Relaxed point defects in ZnBeO2 (I-42d)

Each is one defect in a periodic cell, named by the atoms that it adds and removes. Nearby atoms may have rearranged, and its site needn't be the most stable one. Unless it was free, the lattice is the bulk crystal's, which may come from another functional.

One O vacancy (Be32O63Zn32), relaxed in r2SCAN:
127
Lattice="0 -8.5123 -7.9149 -8.5123 0 -7.9149 0 8.5123 -7.9149" pbc="T T T"
O -7.442 -0.838 -20.725
Be -4.243 -0.008 -19.765
Zn -6.42 2.133 -19.779
O -7.734 -3.192 -18.798
O -5.055 -1.068 -18.791
O -7.716 1.054 -18.775
Zn -6.383 -0.004 -17.794
Be -4.258 2.122 -17.804
Zn -6.391 4.259 -17.803
O -7.442 -5.546 -16.871
O -5.316 -2.926 -16.818
O -7.453 -1.335 -16.816
O -3.187 -1.326 -16.819
O -5.321 1.326 -16.812
O -7.452 2.93 -16.811
Be -6.388 -2.13 -15.827
Be -2.108 -2.103 -15.827
Zn -4.247 0 -15.823
Be -6.386 2.128 -15.826
Be -6.412 6.396 -15.824
Zn -8.342 -8.332 -15.655
O -5.604 -5.34 -14.869
O -1.31 -1.04 -14.858
O -7.19 -3.199 -14.848
O -2.926 -3.182 -14.836
O -5.587 -1.066 -14.843
O -7.19 1.064 -14.84
O -2.924 1.064 -14.84
O -5.587 3.194 -14.838
O -7.19 5.327 -14.833
Zn -8.342 -6.565 -14.025
Zn -4.27 -6.389 -13.853
Be -6.412 -4.268 -13.857
Zn -0.022 -2.113 -13.871
Be -6.386 0 -13.855
Be -2.106 0.003 -13.856
Zn -4.247 2.128 -13.858
Be -6.388 4.258 -13.854
Be -2.135 -4.253 -13.85
Zn -4.261 -2.126 -13.845
Be -6.327 8.369 -13.701
O -5.34 -7.718 -12.857
O -7.474 -5.101 -12.905
O -3.209 -5.062 -12.868
O -5.336 -3.471 -12.873
O -1.074 -3.45 -12.865
O -7.452 -0.802 -12.87
O -3.195 -0.799 -12.862
O -5.321 0.802 -12.869
O -7.453 3.463 -12.865
O -3.187 3.454 -12.862
O -5.316 5.054 -12.863
O -1.052 0.79 -12.845
Zn -2.14 -6.392 -11.872
Be -4.272 -4.262 -11.874
Be -0.015 -4.254 -11.882
Zn -6.391 -2.131 -11.878
Zn -2.138 -2.126 -11.87
Be -4.258 0.006 -11.876
Zn -6.383 2.132 -11.887
Zn -2.095 2.124 -11.908
Be -0.005 4.234 -11.892
Be -4.242 4.252 -11.878
Be -0.017 0.001 -11.848
Zn -6.373 6.346 -11.833
O -3.456 -7.457 -10.876
O -5.07 -5.329 -10.885
O -0.816 -5.317 -10.9
O -7.712 -3.192 -10.883
O -3.474 -3.192 -10.883
O -5.07 -1.056 -10.881
O -0.816 -1.068 -10.866
O -7.716 1.074 -10.906
O -3.456 1.073 -10.89
O -5.055 3.196 -10.89
O -0.796 3.19 -10.879
O -3.452 5.32 -10.883
Zn -2.095 -8.508 -9.858
Zn -2.138 -4.259 -9.896
Be -4.272 -2.123 -9.892
Be -0.015 -2.13 -9.884
Zn -6.42 -0.005 -9.902
Zn -2.14 0.008 -9.894
Be -4.243 2.136 -9.916
Be -0.005 2.128 -9.884
Zn -6.373 4.295 -9.933
Zn -2.118 4.256 -9.898
Be -4.242 6.389 -9.888
Be -0.005 6.406 -9.874
O -1.052 -7.175 -8.921
O -3.195 -5.585 -8.904
O -5.336 -2.914 -8.893
O -1.074 -2.934 -8.901
O -7.474 -1.284 -8.861
O -3.209 -1.322 -8.898
O -5.34 1.334 -8.909
O -1.073 1.329 -8.896
O -3.199 2.931 -8.905
O -1.063 5.585 -8.903
Be -6.327 2.271 -8.065
Be -2.106 -6.387 -7.91
Zn -4.261 -4.259 -7.921
Zn -0.022 -4.271 -7.895
Be -2.135 -2.132 -7.916
Zn -4.27 0.004 -7.913
Zn -0.005 -0.001 -7.915
Be -2.134 2.13 -7.913
Zn -4.237 4.275 -7.916
Zn -0.004 4.259 -7.911
O -1.31 -5.345 -6.908
O -2.926 -3.203 -6.93
O -1.337 -1.065 -6.928
O -5.604 -1.044 -6.897
O -2.944 1.064 -6.926
O -1.337 3.193 -6.923
Be -2.108 -4.281 -5.939
Zn -4.237 -2.147 -5.935
Zn -0.004 -2.131 -5.94
Be -2.134 -0.002 -5.938
Zn -0.005 2.129 -5.937
O -1.073 0.799 -4.955
O -1.063 -3.457 -4.948
O -3.199 -0.803 -4.946
Zn -2.118 -2.128 -3.953
Be -0.005 0 -3.967
O -0.796 -1.062 -2.972
Be -0.017 2.127 -2.003
